Relaxed surfaces of Sc2WC2 (C2/c)

Miller indices refer to the conventional cell with roughly a = 5.4 Å, b = 9.6 Å, c = 5.4 Å, beta = 106.9°. A slab's termination, or an adsorbate's site, needn't be the most stable one. Unless it was free, the lattice is the bulk crystal's, which may come from another functional.

A (131) slab (20 C, 20 Sc and 10 W atoms), relaxed in PBEsol:
50
Lattice="7.1882 0 0 2.6762 8.3311 0 0 0 24.4694" pbc="T T F"
C 5.991 3.659 7.54
C 3.178 2.32 7.576
Sc 3.869 4.515 7.643
Sc 9.511 7.488 7.644
Sc 6.668 5.911 7.652
C 4.542 6.728 7.697
C 7.369 8.114 7.684
W 5.103 1.869 7.751
Sc 0.983 3.005 7.756
W 2.754 0.282 7.981
W 4.316 6.645 9.724
Sc 3.208 2.427 9.947
Sc 5.938 3.872 9.871
C 2.368 7.203 9.895
C 2.536 0.251 9.961
Sc 0.361 1.024 9.987
C 8.153 3.209 9.971
C 3.817 4.61 9.953
Sc 7.43 7.959 10.046
W 1.875 5.14 10.113
W 7.974 3.201 11.97
C 1.662 5.13 12.148
Sc 2.457 0.365 12.187
C 6.028 3.709 12.17
Sc 6.662 5.918 12.246
Sc 2.351 7.275 12.223
C 7.497 1.153 12.3
Sc 3.88 4.496 12.283
C 7.351 8.062 12.321
W 5.551 1.66 12.5
Sc 8.771 5.234 14.423
W 7.138 8.052 14.356
C 2.52 0.251 14.517
C 5.372 1.653 14.498
Sc 3.129 2.434 14.522
Sc 5.976 3.837 14.483
C 3.801 4.61 14.509
Sc 0.399 0.989 14.599
C 6.645 5.989 14.574
W 4.697 6.548 14.746
W 3.583 4.58 16.488
Sc 5.354 1.856 16.713
W 1.234 2.992 16.719
Sc 2.468 0.346 16.826
C 1.644 5.078 16.785
Sc 6.691 5.705 16.826
C 4.471 6.465 16.773
Sc 2.346 7.282 16.818
C 7.534 1.202 16.929
C 3.159 2.541 16.893

A (131) slab with Sc2 beyond the crystal's formula (40 C, 42 Sc and 20 W atoms), relaxed in PBEsol:
102
Lattice="8.7504 0 0 4.3536 13.6875 0 0 0 28.7333" pbc="T T F"
Sc 8.747 3.17 7.951
C 9.715 4.477 9.632
C 3.198 2.267 9.694
Sc 5.483 2.324 9.739
C 7.75 2.339 9.718
C 9.671 9.096 9.661
C 7.537 11.371 9.696
Sc 7.865 0.098 9.768
Sc 3.276 4.538 9.77
Sc 5.649 6.927 9.777
Sc 3.268 9.141 9.777
C 5.58 9.153 9.813
Sc 9.837 11.386 9.768
C 12.157 11.427 9.814
C 5.557 4.596 9.854
Sc 9.689 6.81 9.873
W 7.697 9.399 9.874
Sc 7.531 13.657 9.89
W 1.25 2.451 10.036
W 7.623 4.372 10.134
W 5.466 11.144 10.102
W 12 11.616 11.843
W 5.438 4.779 11.876
Sc 3.34 2.367 12.02
C 5.373 6.803 12.031
Sc 9.852 9.215 11.994
C 11.929 13.635 12.022
C 3.347 0.05 12.119
Sc 7.612 2.21 12.144
C 7.546 4.518 12.125
Sc 9.825 4.547 12.07
C 3.349 4.625 12.092
Sc 7.633 6.829 12.123
C 9.895 6.907 12.094
C 5.363 11.346 12.086
Sc 7.644 11.371 12.069
C 9.909 11.464 12.076
Sc 5.438 13.659 12.125
W 3.258 6.634 12.248
Sc 5.453 9.051 12.176
W 9.822 13.475 12.251
W 3.288 0.225 14.115
W 9.835 7.076 14.098
C 3.183 2.238 14.31
Sc 7.653 4.625 14.337
C 3.189 6.831 14.281
C 9.732 9.082 14.295
Sc 5.456 11.459 14.316
C 9.742 13.667 14.29
Sc 11.997 13.682 14.347
C 1.185 0.059 14.423
Sc 5.475 2.303 14.386
C 7.73 2.318 14.443
Sc 3.266 4.526 14.417
Sc 5.445 6.834 14.357
C 7.74 6.903 14.439
Sc 3.277 9.151 14.376
Sc 9.818 11.36 14.396
C 5.533 9.154 14.452
W 1.08 2.072 14.618
W 7.637 8.909 14.635
W 7.65 2.51 16.483
W 5.464 9.35 16.485
Sc 5.506 0.087 16.589
C 1.021 2.247 16.614
Sc 3.284 2.325 16.608
C 3.359 4.639 16.647
Sc 3.269 6.933 16.558
C 7.577 9.078 16.639
Sc 9.838 9.156 16.61
C 5.373 11.359 16.641
C 9.926 11.466 16.609
C 5.543 2.349 16.711
C 7.563 4.521 16.657
Sc 9.828 4.614 16.664
Sc 7.62 6.77 16.74
C 3.349 9.182 16.702
Sc 7.647 11.438 16.664
Sc 5.381 13.618 16.713
W 5.471 4.369 16.89
W 12.034 11.205 16.858
W 3.256 4.84 18.631
W 9.849 11.613 18.6
W 7.471 13.534 18.697
Sc 1.191 2.328 18.844
C 5.315 4.557 18.919
W 9.775 6.586 18.86
C 3.142 6.832 18.92
Sc 7.783 9.174 18.86
C 11.915 11.389 18.88
C 1.17 0.03 19.04
Sc 5.253 2.199 18.965
Sc 7.635 4.599 18.966
C 9.935 4.614 19.038
Sc 5.454 6.844 18.956
Sc 3.072 9.058 18.957
Sc 5.445 11.447 18.963
C 9.722 13.645 19.015
Sc 11.989 13.66 18.995
C 7.801 6.888 19.072
C 7.757 11.508 19.101
Sc 8.725 12.814 20.783

A (131) slab with Sc4 beyond the crystal's formula (36 C, 40 Sc and 18 W atoms), relaxed in PBEsol:
94
Lattice="8.7504 0 0 4.3536 13.6875 0 0 0 24.4694" pbc="T T F"
C 3.125 2.286 7.545
C 9.746 4.524 7.633
Sc 7.785 0.092 7.662
Sc 5.478 2.339 7.665
C 7.778 2.322 7.679
Sc 3.283 4.553 7.662
C 5.593 4.607 7.73
Sc 5.668 6.948 7.666
C 5.439 9.243 7.748
Sc 9.898 11.363 7.657
C 12.095 11.383 7.706
Sc 3.168 0.11 7.757
W 1.123 2.56 7.772
Sc 9.704 6.71 7.791
Sc 3.32 9.05 7.766
W 7.659 4.338 8.02
W 5.335 11.15 7.979
W 5.437 4.777 9.748
W 11.955 11.606 9.76
Sc 3.296 2.386 9.894
C 5.388 6.806 9.882
Sc 9.817 9.214 9.947
C 5.376 11.351 9.942
C 9.845 11.438 9.887
C 11.925 13.648 9.901
C 3.335 0.074 9.951
C 7.558 4.504 10.002
Sc 9.843 4.538 9.995
C 3.355 4.624 9.967
Sc 7.655 6.792 10.043
C 9.896 6.916 9.969
Sc 7.611 11.434 9.961
Sc 5.424 13.651 9.965
Sc 7.657 2.203 10.057
W 3.251 6.64 10.127
Sc 5.469 9.055 10.054
W 9.809 13.479 10.088
W 3.282 0.227 11.96
W 9.855 7.07 12.033
C 9.736 13.682 12.125
C 3.19 2.232 12.186
Sc 7.653 4.612 12.228
C 3.201 6.833 12.155
Sc 5.448 6.825 12.228
C 9.747 9.085 12.162
Sc 3.274 9.16 12.242
Sc 9.819 11.373 12.242
Sc 5.437 11.459 12.173
Sc 11.994 13.667 12.214
C 1.178 0.065 12.284
Sc 5.477 2.318 12.255
C 7.736 2.302 12.345
Sc 3.284 4.525 12.297
C 7.725 6.899 12.308
C 5.52 9.152 12.315
W 7.617 8.915 12.436
W 1.086 2.07 12.51
W 5.47 9.345 14.342
Sc 5.462 0.094 14.412
W 7.663 2.505 14.381
Sc 3.253 6.929 14.415
Sc 9.817 9.193 14.426
C 1.033 2.223 14.518
Sc 3.297 2.333 14.505
C 3.346 4.634 14.527
Sc 9.86 4.551 14.509
Sc 7.655 6.771 14.523
C 7.576 9.069 14.5
C 5.366 11.36 14.502
Sc 7.629 11.447 14.474
C 9.914 11.48 14.468
C 5.547 2.337 14.568
C 7.627 4.547 14.582
C 3.333 9.178 14.588
Sc 5.426 13.599 14.575
W 5.517 4.378 14.709
W 12.035 11.207 14.722
W 9.813 11.647 16.45
W 3.387 4.835 16.491
Sc 1.2 2.187 16.713
C 3.282 6.742 16.721
Sc 5.401 6.934 16.704
Sc 7.768 9.274 16.679
C 11.879 11.378 16.74
W 7.598 13.424 16.697
Sc 5.333 2.205 16.808
C 5.377 4.602 16.763
Sc 7.574 4.622 16.813
Sc 3.054 9.036 16.804
Sc 5.438 11.431 16.808
C 7.726 11.461 16.836
Sc 11.994 13.646 16.804
C 9.694 13.663 16.791
C 1.243 0.011 16.924

A (131) slab with Sc8 beyond the crystal's formula (16 C, 24 Sc and 8 W atoms), relaxed in PBEsol:
48
Lattice="7.1882 0 0 2.6762 8.3311 0 0 0 26.4521" pbc="T T F"
Sc 2.839 2.181 7.629
Sc 6.003 3.536 7.588
Sc 7.6 8.282 7.628
Sc 4.547 7.041 7.671
C 6.023 3.707 9.663
Sc 3.828 4.527 9.703
Sc 6.707 5.889 9.727
W 5.08 1.845 9.759
C 3.09 2.365 9.769
C 4.494 6.711 9.769
Sc 9.534 7.57 9.807
C 7.394 8.057 9.807
Sc 0.946 2.947 9.942
W 2.758 0.279 10.009
W 4.337 6.647 11.803
Sc 5.939 3.84 12.001
C 2.38 7.183 12.029
C 2.518 0.217 12.067
Sc 3.193 2.41 12.062
C 3.822 4.598 12.104
Sc 7.416 7.967 12.119
Sc 0.364 1.028 12.157
C 8.169 3.203 12.159
W 1.895 5.124 12.282
W 7.97 3.207 14.17
Sc 2.448 0.364 14.333
C 6.042 3.733 14.348
C 1.696 5.128 14.293
Sc 9.501 7.303 14.295
C 7.485 1.148 14.423
Sc 6.671 5.921 14.39
C 7.347 8.114 14.385
Sc 3.926 4.491 14.451
W 5.527 1.684 14.649
W 7.107 8.052 16.443
Sc 1.73 5.384 16.51
C 2.47 0.274 16.645
Sc 0.33 0.761 16.645
C 5.371 1.62 16.683
Sc 3.158 2.442 16.725
Sc 6.036 3.804 16.75
C 6.775 5.966 16.683
W 4.784 6.486 16.693
C 3.841 4.624 16.789
Sc 2.264 0.049 18.824
Sc 5.318 1.29 18.782
Sc 7.026 6.15 18.823
Sc 3.862 4.795 18.864

A (131) slab with C2Sc10 beyond the crystal's formula (18 C, 26 Sc and 8 W atoms), relaxed in PBEsol:
52
Lattice="7.1882 0 0 2.6762 8.3311 0 0 0 28.7333" pbc="T T F"
Sc 2.435 2.051 7.686
Sc 4.716 6.986 7.739
Sc 5.214 1.718 9.462
C 3.106 2.307 9.645
Sc 3.77 4.514 9.755
C 4.513 6.635 9.788
Sc 9.481 7.324 9.808
C 7.305 7.992 9.809
Sc 6.712 5.901 9.865
W 2.71 0.23 10.041
Sc 8.18 3.109 9.988
W 4.337 6.632 11.846
Sc 3.182 2.408 12.045
C 2.362 7.187 12.031
C 2.516 0.241 12.084
Sc 0.354 1.019 12.127
C 8.162 3.193 12.147
Sc 5.926 3.857 12.092
C 3.824 4.563 12.079
W 1.881 5.123 12.25
Sc 7.422 7.937 12.156
W 7.988 3.21 14.159
Sc 2.455 0.381 14.32
C 6.042 3.732 14.32
C 1.659 5.124 14.294
C 7.483 1.13 14.414
Sc 3.882 4.48 14.413
Sc 6.66 5.924 14.383
Sc 2.354 7.269 14.351
C 7.354 8.069 14.439
W 5.537 1.651 14.574
W 7.132 8.069 16.484
Sc 0.411 1.005 16.641
C 5.363 1.669 16.586
Sc 5.983 3.842 16.607
C 3.821 4.62 16.649
Sc 8.779 5.255 16.577
C 2.513 0.298 16.654
Sc 3.155 2.454 16.688
C 6.651 6.005 16.703
W 4.677 6.561 16.888
Sc 5.346 1.752 18.745
W 3.627 4.631 18.692
C 1.708 5.2 18.925
Sc 6.72 5.869 18.925
C 4.501 6.557 18.945
Sc 9.489 7.291 18.868
Sc 2.567 0.347 18.978
C 3.231 2.555 19.089
Sc 1.123 3.143 19.271
Sc 3.902 2.81 21.047
Sc 4.297 6.207 20.994
